Relaxed point defects in NbKO2 (P-6m2)

Each is one defect in a periodic cell, named by the atoms that it adds and removes. Nearby atoms may have rearranged, and its site needn't be the most stable one. Unless it was free, the lattice is the bulk crystal's, which may come from another functional.

One Nb vacancy (K16Nb15O32, charge +1), loosely relaxed in r2SCAN:
63
Lattice="1.5043 7.8165 -6.4364 1.5043 7.8165 6.4364 7.5214 -2.6055 -6.4364" pbc="T T T"
K 7.579 6.065 -9.738
O 7.554 4.363 -7.74
O 6.06 6.931 -7.717
O 9.053 6.971 -7.727
O 7.458 9.53 -7.71
Nb 6.09 0.082 -6.44
Nb 7.531 2.657 -6.44
Nb 3.114 5.233 -6.44
Nb 6.066 5.197 -6.441
Nb 4.55 7.698 -6.44
Nb 7.54 7.797 -6.441
Nb 8.886 10.436 -6.441
O 6.012 1.763 -5.171
O 4.531 4.328 -5.171
O 6.06 6.93 -5.165
O 9.053 6.971 -5.155
O 4.417 9.501 -5.187
O 7.458 9.53 -5.172
O 7.518 -0.638 -5.145
O 7.555 4.364 -5.142
O 3.206 6.832 -5.145
O 8.811 12.037 -5.147
K 5.972 3.45 -3.27
K 1.52 6.138 -3.302
K 2.973 8.666 -3.289
K 9.028 8.759 -3.276
K 6.081 13.863 -3.276
K 4.492 0.84 -3.229
K 7.523 0.942 -3.17
K 2.973 3.472 -3.229
K 4.576 6.047 -3.169
K 5.997 8.656 -3.216
K 4.477 11.289 -3.216
K 7.476 11.266 -3.175
K 7.579 6.065 -3.144
O 2.911 1.684 -1.258
O 7.306 4.221 -1.298
O 4.459 4.304 -1.273
O 1.508 4.391 -1.281
O 3.04 6.964 -1.29
O 9.022 7.178 -1.3
O 4.509 9.554 -1.29
O 7.516 9.578 -1.275
O 6.034 12.145 -1.274
O 4.709 14.649 -1.299
O 6.103 6.898 -1.244
O 3.004 12.261 -1.244
Nb 4.416 2.552 -0.005
Nb 1.417 2.699 -0.004
Nb 5.959 5.088 -0.004
Nb 3 5.239 -0.004
Nb 1.539 7.839 -0.005
Nb 4.554 7.807 -0.005
Nb 6.007 10.417 -0.004
Nb 3.019 10.465 -0.005
O 6.102 6.898 1.235
O 3.004 12.26 1.235
O 4.459 4.303 1.264
O 1.509 4.391 1.272
O 3.04 6.964 1.281
O 4.509 9.554 1.281
K 1.52 6.138 3.293
K 2.973 8.666 3.28

One Nb vacancy (K16Nb15O32, charge -1, atomic moments summing to 1.7 μB), relaxed in r2SCAN:
63
Lattice="1.5043 7.8165 -6.4364 1.5043 7.8165 6.4364 7.5214 -2.6055 -6.4364" pbc="T T T"
K 7.573 6.064 -9.761
O 7.544 4.358 -7.747
O 6.059 6.924 -7.734
O 9.041 6.956 -7.737
O 7.479 9.532 -7.722
Nb 6.072 0.042 -6.441
Nb 7.525 2.642 -6.441
Nb 3.071 5.24 -6.441
Nb 6.05 5.198 -6.441
Nb 4.529 7.739 -6.441
Nb 7.529 7.802 -6.441
Nb 8.947 10.446 -6.441
O 6.007 1.759 -5.16
O 4.525 4.326 -5.16
O 4.462 9.527 -5.168
O 7.478 9.532 -5.16
O 7.524 -0.661 -5.143
O 7.545 4.358 -5.135
O 3.189 6.849 -5.143
O 6.06 6.924 -5.148
O 9.041 6.956 -5.145
O 8.845 12.056 -5.145
K 5.978 3.453 -3.253
K 1.516 6.133 -3.324
K 2.977 8.668 -3.311
K 9.025 8.748 -3.263
K 6.069 13.865 -3.262
K 4.498 0.844 -3.223
K 7.52 0.931 -3.182
K 2.979 3.474 -3.223
K 4.564 6.049 -3.182
K 6.002 8.66 -3.222
K 4.483 11.291 -3.222
K 7.482 11.269 -3.191
K 7.573 6.065 -3.12
O 2.957 1.71 -1.278
O 7.34 4.24 -1.299
O 4.471 4.32 -1.286
O 1.503 4.394 -1.297
O 6.056 6.931 -1.271
O 3.021 6.961 -1.301
O 9.028 7.156 -1.302
O 4.505 9.551 -1.301
O 7.511 9.575 -1.285
O 6.029 12.143 -1.285
O 3.012 12.206 -1.271
O 4.693 14.666 -1.302
Nb 4.454 2.574 -0.005
Nb 1.443 2.661 -0.005
Nb 5.997 5.135 -0.004
Nb 2.998 5.227 -0.004
Nb 1.522 7.829 -0.005
Nb 4.531 7.811 -0.004
Nb 3.011 10.444 -0.004
Nb 6.006 10.417 -0.004
O 4.47 4.319 1.277
O 1.503 4.394 1.288
O 6.057 6.932 1.262
O 3.022 6.961 1.291
O 4.505 9.551 1.292
O 3.013 12.205 1.262
K 1.517 6.133 3.316
K 2.976 8.668 3.302

One Nb vacancy (K16Nb15O32, charge -3), loosely relaxed in r2SCAN:
63
Lattice="1.5043 7.8165 -6.4364 1.5043 7.8165 6.4364 7.5214 -2.6055 -6.4364" pbc="T T T"
K 7.568 6.063 -9.782
O 7.537 4.353 -7.752
O 6.063 6.918 -7.753
O 9.034 6.944 -7.746
O 7.494 9.529 -7.732
Nb 6.058 0.008 -6.442
Nb 7.522 2.628 -6.441
Nb 3.033 5.239 -6.441
Nb 6.037 5.201 -6.441
Nb 4.516 7.78 -6.442
Nb 7.518 7.805 -6.44
Nb 8.996 10.455 -6.44
O 4.5 9.551 -5.151
O 7.526 -0.687 -5.14
O 6.003 1.759 -5.148
O 4.525 4.323 -5.146
O 7.538 4.353 -5.13
O 3.17 6.864 -5.143
O 6.062 6.918 -5.129
O 9.034 6.944 -5.135
O 7.494 9.529 -5.148
O 8.876 12.076 -5.143
K 1.512 6.131 -3.347
K 2.981 8.669 -3.338
K 4.502 0.846 -3.221
K 7.516 0.919 -3.197
K 2.983 3.477 -3.221
K 5.984 3.455 -3.231
K 4.553 6.051 -3.197
K 6.005 8.661 -3.224
K 9.022 8.737 -3.247
K 4.487 11.294 -3.224
K 7.487 11.271 -3.214
K 6.059 13.869 -3.248
K 7.568 6.064 -3.1
O 2.996 1.735 -1.295
O 4.477 4.336 -1.296
O 7.371 4.259 -1.301
O 1.499 4.399 -1.318
O 3.006 6.958 -1.31
O 6.019 6.953 -1.291
O 9.03 7.129 -1.307
O 4.503 9.55 -1.311
O 7.507 9.576 -1.298
O 6.029 12.14 -1.299
O 3.012 12.161 -1.293
O 4.674 14.681 -1.302
Nb 1.465 2.63 -0.006
Nb 4.483 2.591 -0.004
Nb 2.993 5.216 -0.004
Nb 6.03 5.173 -0.004
Nb 1.51 7.821 -0.004
Nb 4.516 7.813 -0.005
Nb 3.007 10.432 -0.004
Nb 6.01 10.422 -0.004
O 4.477 4.336 1.288
O 1.499 4.398 1.308
O 3.007 6.959 1.301
O 6.02 6.954 1.282
O 4.503 9.55 1.302
O 3.013 12.161 1.284
K 1.513 6.131 3.34
K 2.982 8.67 3.327

One Nb vacancy (K16Nb15O32, charge -5), loosely relaxed in r2SCAN:
63
Lattice="1.5043 7.8165 -6.4364 1.5043 7.8165 6.4364 7.5214 -2.6055 -6.4364" pbc="T T T"
K 7.559 6.064 -9.788
O 7.534 4.352 -7.756
O 6.059 6.925 -7.761
O 9.033 6.94 -7.755
O 7.495 9.53 -7.748
Nb 6.039 -0.02 -6.442
Nb 4.518 2.611 -6.441
Nb 7.523 2.614 -6.441
Nb 3 5.241 -6.441
Nb 6.024 5.211 -6.441
Nb 4.474 7.804 -6.441
Nb 7.514 7.811 -6.44
Nb 9.03 10.457 -6.44
O 7.522 -0.708 -5.092
O 6.012 1.766 -5.13
O 4.534 4.327 -5.13
O 7.534 4.352 -5.126
O 3.147 6.872 -5.092
O 6.058 6.924 -5.121
O 9.034 6.941 -5.126
O 7.495 9.53 -5.133
O 4.532 9.568 -5.133
O 8.894 12.086 -5.095
K 1.508 6.121 -3.353
K 2.988 8.673 -3.345
K 4.505 0.848 -3.221
K 7.517 0.917 -3.201
K 2.987 3.48 -3.222
K 5.988 3.457 -3.225
K 4.552 6.053 -3.201
K 6.009 8.664 -3.224
K 9.022 8.735 -3.244
K 4.49 11.296 -3.224
K 7.491 11.273 -3.22
K 6.057 13.87 -3.243
K 7.56 6.065 -3.093
O 9.027 7.108 -1.354
O 4.651 14.69 -1.354
O 3.029 1.752 -1.312
O 4.477 4.337 -1.312
O 7.389 4.269 -1.349
O 1.503 4.393 -1.324
O 3.003 6.96 -1.319
O 5.994 6.966 -1.305
O 4.505 9.551 -1.316
O 7.516 9.583 -1.316
O 3.01 12.133 -1.305
O 6.038 12.144 -1.316
Nb 1.471 2.58 -0.004
Nb 4.5 2.601 -0.004
Nb 2.997 5.209 -0.004
Nb 6.049 5.201 -0.004
Nb 1.504 7.819 -0.004
Nb 4.512 7.813 -0.005
Nb 3.005 10.427 -0.004
O 4.477 4.337 1.304
O 1.503 4.392 1.315
O 3.004 6.961 1.31
O 5.994 6.967 1.296
O 4.505 9.551 1.307
O 3.011 12.133 1.296
K 1.509 6.121 3.345
K 2.989 8.674 3.335

One Nb vacancy (K16Nb15O32, charge -2, atomic moments summing to 0.9 μB), loosely relaxed in r2SCAN:
63
Lattice="1.5043 7.8165 -6.4364 1.5043 7.8165 6.4364 7.5214 -2.6055 -6.4364" pbc="T T T"
K 7.568 6.065 -9.773
O 7.539 4.356 -7.749
O 6.052 6.927 -7.737
O 9.035 6.952 -7.742
O 7.484 9.532 -7.729
Nb 6.06 0.018 -6.441
Nb 7.521 2.633 -6.441
Nb 3.056 5.243 -6.441
Nb 6.042 5.201 -6.441
Nb 4.512 7.759 -6.441
Nb 7.522 7.804 -6.441
Nb 8.966 10.455 -6.44
O 6.004 1.759 -5.153
O 4.524 4.326 -5.155
O 4.483 9.537 -5.159
O 7.483 9.532 -5.153
O 7.531 -0.68 -5.136
O 7.539 4.357 -5.134
O 3.19 6.852 -5.125
O 6.053 6.926 -5.145
O 9.035 6.952 -5.14
O 8.871 12.061 -5.138
K 1.515 6.13 -3.33
K 2.979 8.668 -3.319
K 9.024 8.743 -3.256
K 6.068 13.864 -3.263
K 4.499 0.848 -3.223
K 7.519 0.926 -3.19
K 2.981 3.475 -3.22
K 5.982 3.455 -3.243
K 4.562 6.048 -3.181
K 6.003 8.663 -3.222
K 4.485 11.291 -3.225
K 7.485 11.271 -3.202
K 7.568 6.066 -3.108
O 2.978 1.72 -1.287
O 7.366 4.245 -1.306
O 4.476 4.327 -1.291
O 1.5 4.392 -1.305
O 6.032 6.95 -1.282
O 3.012 6.958 -1.304
O 9.036 7.137 -1.31
O 4.503 9.553 -1.306
O 7.508 9.575 -1.293
O 6.028 12.142 -1.29
O 3.018 12.186 -1.279
O 4.693 14.669 -1.321
Nb 1.447 2.639 -0.005
Nb 4.467 2.585 -0.005
Nb 2.996 5.219 -0.004
Nb 6.026 5.162 -0.004
Nb 1.515 7.826 -0.005
Nb 4.519 7.815 -0.004
Nb 3.008 10.438 -0.004
Nb 6.008 10.418 -0.004
O 4.475 4.326 1.282
O 1.5 4.392 1.296
O 3.012 6.958 1.295
O 6.033 6.951 1.274
O 4.503 9.554 1.297
O 3.02 12.186 1.27
K 1.516 6.13 3.322
K 2.979 8.668 3.31

One Nb vacancy (K16Nb15O32, charge -4, atomic moments summing to 0.9 μB), loosely relaxed in r2SCAN:
63
Lattice="1.5043 7.8165 -6.4364 1.5043 7.8165 6.4364 7.5214 -2.6055 -6.4364" pbc="T T T"
K 7.564 6.064 -9.786
O 7.535 4.352 -7.753
O 6.06 6.922 -7.757
O 9.031 6.942 -7.75
O 7.497 9.53 -7.739
Nb 6.047 -0.009 -6.441
Nb 7.522 2.62 -6.441
Nb 3.016 5.245 -6.441
Nb 6.029 5.207 -6.441
Nb 4.493 7.791 -6.441
Nb 7.513 7.808 -6.44
Nb 9.018 10.457 -6.441
O 7.524 -0.697 -5.116
O 6.007 1.761 -5.14
O 4.527 4.325 -5.14
O 7.535 4.352 -5.129
O 3.157 6.868 -5.115
O 6.059 6.921 -5.124
O 9.032 6.942 -5.131
O 7.497 9.53 -5.142
O 4.519 9.56 -5.142
O 8.886 12.081 -5.119
K 1.51 6.126 -3.351
K 2.984 8.672 -3.342
K 4.504 0.848 -3.22
K 7.517 0.919 -3.198
K 2.986 3.479 -3.219
K 5.986 3.456 -3.23
K 4.552 6.052 -3.199
K 6.008 8.663 -3.225
K 9.023 8.737 -3.246
K 4.489 11.295 -3.226
K 7.489 11.272 -3.215
K 6.058 13.869 -3.246
K 7.564 6.064 -3.095
O 3.015 1.744 -1.303
O 4.479 4.338 -1.304
O 7.381 4.264 -1.326
O 1.502 4.396 -1.32
O 3.003 6.959 -1.314
O 6.004 6.962 -1.299
O 9.028 7.119 -1.33
O 4.503 9.55 -1.314
O 7.511 9.577 -1.306
O 3.014 12.145 -1.299
O 6.031 12.141 -1.306
O 4.661 14.685 -1.331
Nb 1.472 2.603 -0.004
Nb 4.494 2.597 -0.004
Nb 2.997 5.212 -0.004
Nb 6.042 5.19 -0.004
Nb 1.507 7.82 -0.004
Nb 4.513 7.814 -0.004
Nb 3.004 10.427 -0.005
Nb 6.015 10.422 -0.005
O 4.479 4.337 1.296
O 1.501 4.395 1.311
O 3.004 6.96 1.305
O 6.005 6.963 1.29
O 4.503 9.55 1.305
O 3.015 12.145 1.289
K 1.51 6.126 3.342
K 2.985 8.672 3.333

One O vacancy (K16Nb16O31, charge -2), loosely relaxed in r2SCAN:
63
Lattice="1.5043 7.8165 -6.4364 1.5043 7.8165 6.4364 7.5214 -2.6055 -6.4364" pbc="T T T"
K 7.566 6.105 -9.746
O 7.524 4.361 -7.745
O 6.037 6.938 -7.746
O 9.022 6.943 -7.736
O 7.517 9.544 -7.731
Nb 6.029 0.063 -6.445
Nb 7.503 2.603 -6.439
Nb 6.025 5.213 -6.442
Nb 9.019 5.204 -6.436
Nb 1.574 7.802 -6.429
Nb 4.514 7.797 -6.437
Nb 7.517 7.81 -6.437
Nb 6 10.415 -6.43
Nb 9.022 10.42 -6.444
O 5.986 1.793 -5.137
O 4.517 4.344 -5.141
O 7.52 4.351 -5.134
O 3.05 6.893 -5.134
O 6.03 6.939 -5.133
O 9.025 6.946 -5.142
O 4.514 9.54 -5.115
O 7.52 9.545 -5.139
O 9.054 12.135 -5.148
K 4.518 0.87 -3.23
K 7.503 0.868 -3.243
K 3.001 3.467 -3.194
K 6.007 3.478 -3.214
K 1.51 6.081 -3.227
K 4.516 6.06 -3.215
K 7.531 6.081 -3.185
K 3.014 8.659 -3.231
K 6.024 8.674 -3.198
K 9.029 8.685 -3.196
K 4.519 11.288 -3.22
K 7.535 11.31 -3.237
O 3.015 1.719 -1.289
O 4.504 4.336 -1.28
O 7.472 4.331 -1.303
O 1.492 4.354 -1.289
O 2.998 6.943 -1.293
O 5.977 6.909 -1.306
O 9.029 6.948 -1.275
O 4.496 9.55 -1.304
O 7.511 9.615 -1.329
O 2.998 12.146 -1.305
O 6.023 12.163 -1.312
O 4.556 14.729 -1.322
Nb 2.994 5.194 0.007
Nb 6.045 5.23 0.002
Nb 4.506 7.812 -0.007
Nb 3 10.417 -0.005
Nb 6.008 10.44 -0.012
Nb 4.524 13.011 -0.011
Nb 1.428 2.548 0.089
O 1.497 4.337 1.321
O 4.52 4.345 1.295
O 2.999 6.946 1.299
O 6.007 6.984 1.288
O 4.498 9.559 1.289
O 3.007 12.144 1.289
K 1.498 6.081 3.237
K 4.534 6.079 3.201
K 3.011 8.683 3.24

One O vacancy (K16Nb16O31, charge -4), loosely relaxed in r2SCAN:
63
Lattice="1.5043 7.8165 -6.4364 1.5043 7.8165 6.4364 7.5214 -2.6055 -6.4364" pbc="T T T"
K 7.552 6.093 -9.745
O 7.526 4.354 -7.75
O 9.027 6.948 -7.774
O 6.031 6.939 -7.748
O 7.529 9.535 -7.748
Nb 6.003 0.047 -6.408
Nb 7.511 2.568 -6.436
Nb 6.012 5.203 -6.442
Nb 9.016 5.221 -6.44
Nb 1.535 7.764 -6.417
Nb 4.478 7.82 -6.437
Nb 7.525 7.797 -6.439
Nb 6.021 10.412 -6.439
Nb 9.022 10.408 -6.445
O 5.971 1.799 -5.108
O 4.516 4.342 -5.122
O 7.52 4.341 -5.125
O 3.044 6.874 -5.112
O 6.016 6.942 -5.125
O 9.026 6.947 -5.104
O 7.527 9.533 -5.126
O 4.557 9.566 -5.101
O 9.02 12.103 -5.125
K 7.517 0.867 -3.278
K 2.998 8.68 -3.283
K 4.525 0.852 -3.231
K 2.998 3.464 -3.19
K 5.999 3.473 -3.216
K 1.503 6.096 -3.235
K 4.509 6.059 -3.217
K 7.529 6.079 -3.179
K 6.026 8.666 -3.19
K 9.026 8.683 -3.178
K 4.511 11.286 -3.222
K 7.521 11.298 -3.233
O 3.051 1.707 -1.313
O 4.51 4.341 -1.294
O 7.453 4.318 -1.328
O 1.505 4.391 -1.314
O 5.969 6.902 -1.326
O 3.004 6.964 -1.315
O 4.499 9.551 -1.323
O 7.518 9.623 -1.335
O 3.001 12.146 -1.325
O 6.026 12.162 -1.327
O 4.584 14.723 -1.337
O 9.03 6.95 -1.25
Nb 3.005 5.222 -0.002
Nb 6.053 5.229 -0.003
Nb 4.506 7.819 -0.009
Nb 2.993 10.412 -0.006
Nb 6.002 10.441 -0.009
Nb 4.522 13 -0.01
Nb 1.488 2.604 0.064
O 4.526 4.35 1.296
O 1.54 4.382 1.337
O 3 6.965 1.31
O 5.975 6.973 1.313
O 4.494 9.559 1.312
O 3.004 12.136 1.313
K 1.499 6.095 3.249
K 4.528 6.069 3.202
K 3.009 8.683 3.26

One O vacancy (K16Nb16O31, charge -3, atomic moments summing to 0.8 μB), loosely relaxed in r2SCAN:
63
Lattice="1.5043 7.8165 -6.4364 1.5043 7.8165 6.4364 7.5214 -2.6055 -6.4364" pbc="T T T"
Nb 9.021 5.197 -12.822
K 7.519 6.076 -9.706
O 9.024 6.946 -7.761
O 7.537 9.533 -7.752
O 7.52 4.35 -7.734
O 6.029 6.937 -7.736
Nb 5.996 -0.004 -6.402
Nb 7.527 2.571 -6.43
Nb 6.013 5.202 -6.432
Nb 9.018 5.214 -6.439
Nb 4.509 7.83 -6.429
Nb 7.525 7.803 -6.44
Nb 6.033 10.413 -6.447
Nb 9.019 10.409 -6.446
O 5.976 1.771 -5.12
O 4.511 4.341 -5.133
O 7.523 4.341 -5.128
O 3.029 6.899 -5.118
O 6.027 6.942 -5.126
O 9.028 6.948 -5.122
O 7.532 9.535 -5.134
O 4.577 9.561 -5.124
O 8.999 12.107 -5.126
K 7.528 0.837 -3.312
K 3.002 8.695 -3.29
K 4.527 0.846 -3.235
K 2.998 3.466 -3.193
K 6.007 3.466 -3.215
K 1.497 6.098 -3.234
K 4.507 6.065 -3.218
K 7.528 6.078 -3.182
K 6.035 8.671 -3.187
K 9.031 8.681 -3.183
K 4.51 11.282 -3.231
K 7.514 11.291 -3.227
O 3.065 1.699 -1.317
O 4.513 4.343 -1.302
O 7.469 4.33 -1.31
O 1.499 4.404 -1.317
O 5.973 6.916 -1.314
O 9.026 6.941 -1.258
O 2.999 6.964 -1.315
O 4.503 9.558 -1.314
O 7.54 9.616 -1.313
O 3.006 12.153 -1.316
O 6.021 12.163 -1.306
O 4.578 14.754 -1.306
Nb 1.524 2.605 0.022
Nb 3.008 5.222 -0.008
Nb 6.017 5.22 0.002
Nb 4.493 7.82 -0.009
Nb 2.997 10.419 -0.009
Nb 6.009 10.427 -0.007
Nb 4.513 13.02 -0.007
O 4.514 4.344 1.294
O 1.55 4.381 1.317
O 2.996 6.963 1.304
O 5.955 6.955 1.308
O 4.495 9.562 1.299
O 3.006 12.146 1.298
K 4.509 6.069 3.212
K 1.5 6.094 3.253
K 3.012 8.686 3.253

One interstitial K atom (K17Nb16O32, charge +1), loosely relaxed in r2SCAN:
65
Lattice="1.5043 7.8165 -6.4364 1.5043 7.8165 6.4364 7.5214 -2.6055 -6.4364" pbc="T T T"
K 7.354 6.09 -9.663
O 7.485 4.381 -7.741
O 5.965 6.986 -7.717
O 8.94 7 -7.691
O 7.473 9.585 -7.722
Nb 7.479 2.639 -6.457
Nb 4.458 7.861 -6.456
Nb 5.981 5.247 -6.448
Nb 8.976 5.246 -6.434
Nb 7.46 7.859 -6.431
Nb 8.984 10.454 -6.43
O 7.439 -0.817 -5.195
O 5.968 1.771 -5.162
O 7.487 4.325 -5.186
O 4.511 4.386 -5.175
O 4.393 9.635 -5.221
O 7.463 9.603 -5.165
O 2.978 7.007 -5.148
O 5.976 6.994 -5.12
O 8.954 6.988 -5.104
O 8.989 12.197 -5.148
K 4.484 0.843 -3.225
K 7.474 0.893 -3.227
K 3.334 3.45 -3.225
K 6.064 3.401 -3.223
K 7.499 5.726 -3.23
K 4.45 6.007 -3.222
K 1.454 6.109 -3.226
K 7.462 8.208 -3.206
K 5.101 8.615 -3.243
K 2.569 8.702 -3.218
K 4.473 11.34 -3.223
K 7.479 11.259 -3.225
O 2.95 1.786 -1.329
O 7.485 4.326 -1.265
O 1.521 4.425 -1.268
O 4.512 4.382 -1.277
O 2.975 7.004 -1.304
O 5.978 6.996 -1.331
O 8.952 6.989 -1.347
O 7.461 9.609 -1.276
O 2.963 12.19 -1.288
O 5.982 12.194 -1.3
O 4.471 14.787 -1.295
O 4.399 9.63 -1.238
Nb 4.456 2.65 -0.013
Nb 1.436 2.657 -0.04
Nb 5.979 5.247 -0.002
Nb 8.976 5.246 -0.016
Nb 2.983 5.257 0.001
Nb 4.458 7.86 0.002
Nb 7.458 7.859 -0.015
Nb 2.942 10.474 0.02
Nb 5.961 10.468 -0.001
Nb 4.488 13.075 -0.018
O 3.031 12.245 1.247
O 1.46 4.372 1.27
O 4.477 4.376 1.286
O 2.967 6.97 1.278
O 5.964 6.985 1.267
O 4.453 9.604 1.31
K 1.524 6.021 3.21
K 4.482 6.074 3.211
K 3.005 8.571 3.211
K 2.309 11.176 3.199

One interstitial Nb atom (K16Nb17O32, charge +1), loosely relaxed in r2SCAN:
65
Lattice="1.5043 7.8165 -6.4364 1.5043 7.8165 6.4364 7.5214 -2.6055 -6.4364" pbc="T T T"
K 7.548 6.062 -9.683
O 6.126 6.894 -7.796
O 7.539 9.538 -7.763
O 7.546 4.358 -7.72
O 8.939 6.994 -7.622
Nb 7.522 2.624 -6.467
Nb 6.033 5.204 -6.467
Nb 4.584 7.764 -6.54
Nb 9.026 10.415 -6.494
Nb 4.536 2.622 -6.422
Nb 9.005 5.2 -6.371
Nb 7.508 7.822 -6.425
O 7.285 -0.726 -5.212
O 6.026 1.736 -5.193
O 4.516 4.353 -5.192
O 3.021 6.671 -5.21
O 5.998 6.951 -5.191
O 7.53 9.592 -5.198
O 4.74 9.688 -5.202
O 9.025 12.161 -5.238
O 7.495 4.329 -5.146
O 9.003 6.963 -5.108
Nb 3 8.679 -4.853
K 4.531 0.847 -3.251
K 5.965 3.443 -3.28
K 2.998 3.502 -3.252
K 9.027 8.723 -3.252
K 7.554 11.309 -3.258
K 7.51 0.86 -3.226
K 1.506 6.115 -3.243
K 4.504 6.073 -3.224
K 7.481 6.077 -3.247
K 6.03 8.703 -3.234
K 4.537 11.293 -3.233
K 3.015 8.689 -2.491
O 7.421 4.286 -1.397
O 1.509 4.463 -1.36
O 3.038 1.756 -1.338
O 4.506 4.366 -1.326
O 5.96 6.982 -1.321
O 8.988 6.976 -1.348
O 7.507 9.59 -1.327
O 3.007 12.096 -1.322
O 6.041 12.132 -1.328
O 4.517 14.722 -1.346
O 3.003 6.852 -1.186
O 4.606 9.61 -1.19
Nb 4.565 2.636 -0.091
Nb 1.494 2.696 -0.105
Nb 6.009 5.217 -0.058
Nb 8.952 5.174 -0.122
Nb 7.457 7.855 -0.092
Nb 4.513 12.953 -0.092
Nb 3.006 5.201 0.012
Nb 4.512 7.809 0.053
Nb 3.002 10.429 0.052
O 1.495 4.326 1.246
O 4.548 4.332 1.238
O 3.008 6.924 1.33
O 6.033 6.945 1.251
O 4.53 9.565 1.319
O 3.013 12.178 1.252
K 1.481 6.045 3.191
K 4.545 6.062 3.186
K 3.004 8.683 3.207

One interstitial Nb atom (K16Nb17O32, charge +3), loosely relaxed in r2SCAN:
65
Lattice="1.5043 7.8165 -6.4364 1.5043 7.8165 6.4364 7.5214 -2.6055 -6.4364" pbc="T T T"
K 7.546 6.064 -9.668
O 6.119 6.919 -7.783
O 7.544 4.357 -7.711
O 7.536 9.539 -7.739
O 8.946 6.993 -7.612
Nb 4.548 7.722 -6.598
Nb 7.516 2.624 -6.465
Nb 6.03 5.2 -6.465
Nb 9.024 10.395 -6.488
Nb 4.547 2.628 -6.41
Nb 9.001 5.198 -6.369
Nb 7.513 7.81 -6.421
O 7.323 -0.842 -5.255
O 2.936 6.773 -5.26
O 9.032 12.163 -5.254
O 6.03 1.725 -5.194
O 7.49 4.326 -5.154
O 4.507 4.363 -5.194
O 5.953 6.957 -5.217
O 7.538 9.588 -5.21
O 4.793 9.706 -5.153
O 8.998 6.966 -5.122
Nb 3.128 8.763 -4.839
K 4.526 0.856 -3.252
K 5.972 3.449 -3.268
K 3.003 3.494 -3.251
K 7.462 6.072 -3.27
K 9.035 8.726 -3.26
K 7.552 11.306 -3.251
K 7.5 0.847 -3.234
K 1.508 6.115 -3.234
K 4.484 6.074 -3.236
K 6.077 8.689 -3.197
K 4.546 11.338 -3.199
K 3.033 8.694 -2.468
O 7.443 4.3 -1.368
O 1.526 4.453 -1.35
O 8.965 6.961 -1.373
O 4.493 14.709 -1.374
O 3.026 1.749 -1.321
O 4.506 4.365 -1.303
O 5.963 6.973 -1.299
O 7.505 9.585 -1.3
O 3.004 12.102 -1.3
O 6.035 12.132 -1.3
O 3.006 6.855 -1.172
O 4.616 9.617 -1.179
Nb 1.437 2.686 -0.167
Nb 8.924 5.152 -0.157
Nb 4.574 2.642 -0.074
Nb 5.991 5.224 -0.051
Nb 7.471 7.851 -0.077
Nb 4.516 12.97 -0.079
Nb 2.998 5.205 0.017
Nb 4.523 7.814 0.06
Nb 3.012 10.434 0.058
O 1.478 4.283 1.219
O 4.55 4.339 1.228
O 6.044 6.938 1.244
O 3.013 12.192 1.244
O 3.009 6.916 1.316
O 4.535 9.569 1.312
K 1.467 6.032 3.167
K 4.551 6.067 3.177
K 2.998 8.68 3.185

One interstitial Nb atom (K16Nb17O32, charge -1), loosely relaxed in r2SCAN:
65
Lattice="1.5043 7.8165 -6.4364 1.5043 7.8165 6.4364 7.5214 -2.6055 -6.4364" pbc="T T T"
Nb 9.022 5.206 -11.771
K 7.477 6.127 -9.492
K 9.015 8.794 -9.52
O 7.531 4.346 -7.69
O 6.03 6.945 -7.678
O 9.043 6.965 -7.682
O 7.47 9.53 -7.682
Nb 6.029 0.023 -6.399
Nb 4.53 2.615 -6.397
Nb 7.523 2.613 -6.398
Nb 3.036 5.209 -6.398
Nb 6.026 5.207 -6.398
Nb 4.522 7.795 -6.4
Nb 7.512 7.815 -6.4
Nb 5.982 10.401 -6.401
Nb 8.984 10.413 -6.4
O 6.017 1.753 -5.115
O 4.528 4.333 -5.115
O 7.53 4.346 -5.107
O 6.031 6.946 -5.12
O 9.042 6.965 -5.116
O 4.504 9.548 -5.107
O 7.47 9.531 -5.118
O 7.524 -0.581 -4.93
O 3.26 6.804 -4.927
O 8.77 12.011 -4.935
K 5.926 3.418 -3.259
K 7.477 6.127 -3.306
K 9.014 8.794 -3.279
K 6.108 13.827 -3.278
K 4.508 0.848 -3.18
K 2.991 3.476 -3.18
K 6.013 8.666 -3.181
K 4.497 11.292 -3.182
K 1.528 6.012 -3.057
K 4.607 6.011 -3.085
K 3.093 8.731 -3.061
K 7.432 11.237 -3.099
O 7.267 4.197 -1.431
O 9.026 7.234 -1.431
O 4.764 14.621 -1.432
O 3 1.731 -1.258
O 4.467 4.309 -1.246
O 1.509 4.353 -1.242
O 3.032 6.953 -1.245
O 6.034 6.954 -1.241
O 4.544 9.571 -1.235
O 7.52 9.57 -1.245
O 6.032 12.149 -1.245
O 3.023 12.169 -1.241
Nb 9.023 5.206 -1.022
Nb 1.491 2.622 0.036
Nb 3.004 5.202 0.037
Nb 5.989 5.178 0.037
Nb 1.516 7.823 0.038
Nb 4.539 7.813 0.038
Nb 3.019 10.445 0.038
O 4.468 4.308 1.319
O 1.51 4.352 1.316
O 3.032 6.952 1.32
O 6.034 6.953 1.316
O 4.544 9.571 1.311
O 3.022 12.17 1.316
K 1.527 6.012 3.131
K 3.09 8.731 3.135
